Relaxed crystal structures

Ta2Rh5Ge (Pbam), relaxed in r2SCAN:
{"group": "Pbam", "cell": {"a": 5.475, "b": 10.714, "c": 3.987}, "sites": [["Ta", "4g", 0.1778, 0.1425, 0], ["Rh", "2b", 0, 0, 0.5], ["Rh", "4g", 0.1892, 0.3932, 0], ["Rh", "4h", 0.0661, 0.7446, 0.5], ["Ge", "2d", 0, 0.5, 0.5]]}

BaRh3Ge2 (Imma), relaxed in r2SCAN:
{"group": "Imma", "cell": {"a": 7.313, "b": 10.18, "c": 5.864}, "sites": [["Ba", "4e", 0, 0.25, 0.728], ["Rh", "4c", 0.25, 0.25, 0.25], ["Rh", "8f", 0.2736, 0, 0], ["Ge", "8h", 0, 0.0809, 0.2176]]}

BaRh3Ge2 (Imma), relaxed in PBEsol:
{"group": "Imma", "cell": {"a": 7.31, "b": 10.055, "c": 5.796}, "sites": [["Ba", "4e", 0, 0.25, 0.7266], ["Rh", "4c", 0.25, 0.25, 0.25], ["Rh", "8f", 0.2739, 0, 0], ["Ge", "8h", 0, 0.0812, 0.2158]]}

Rh5GeSi2 (Pbam), relaxed in r2SCAN:
{"group": "Pbam", "cell": {"a": 5.393, "b": 10.442, "c": 3.873}, "sites": [["Rh", "2a", 0, 0, 0], ["Rh", "4g", 0.1681, 0.2868, 0], ["Rh", "4h", 0.1668, 0.6123, 0.5], ["Ge", "2c", 0, 0.5, 0], ["Si", "4h", 0.0865, 0.8415, 0.5]]}

NiRh4Ge2 (R-3m), relaxed in r2SCAN:
{"group": "R-3m", "cell": {"a": 4.116, "c": 20.219}, "sites": [["Ni", "3a", 0, 0, 0], ["Rh", "6c", 0, 0, 0.1244], ["Rh", "6c", 0, 0, 0.3735], ["Ge", "6c", 0, 0, 0.2463]]}

NiRh4Ge2 (Pnma), relaxed in r2SCAN:
{"group": "Pnma", "cell": {"a": 5.366, "b": 3.97, "c": 17.671}, "sites": [["Ni", "4c", 0.8284, 0.25, 0.0293], ["Ge", "4c", 0.2659, 0.25, 0.042], ["Rh", "4c", 0.5192, 0.75, 0.082], ["Rh", "4c", 0.0202, 0.75, 0.1177], ["Rh", "4c", 0.3351, 0.25, 0.1789], ["Ge", "4c", 0.809, 0.25, 0.1701], ["Rh", "4c", 0.1442, 0.75, 0.267]]}

Rh5GeSi2 (P2/m), relaxed in r2SCAN:
{"group": "P2/m", "cell": {"a": 5.411, "b": 3.893, "c": 10.257, "beta": 90.1}, "sites": [["Rh", "1a", 0, 0, 0], ["Rh", "1g", 0.5, 0, 0.5], ["Si", "1c", 0, 0, 0.5], ["Si", "1d", 0.5, 0, 0], ["Rh", "2m", 0.1612, 0, 0.2906], ["Rh", "2m", 0.3483, 0, 0.7839], ["Rh", "2n", 0.1713, 0.5, 0.6026], ["Rh", "2n", 0.3409, 0.5, 0.1086], ["Ge", "2n", 0.0947, 0.5, 0.8442], ["Si", "2n", 0.4061, 0.5, 0.3461]]}
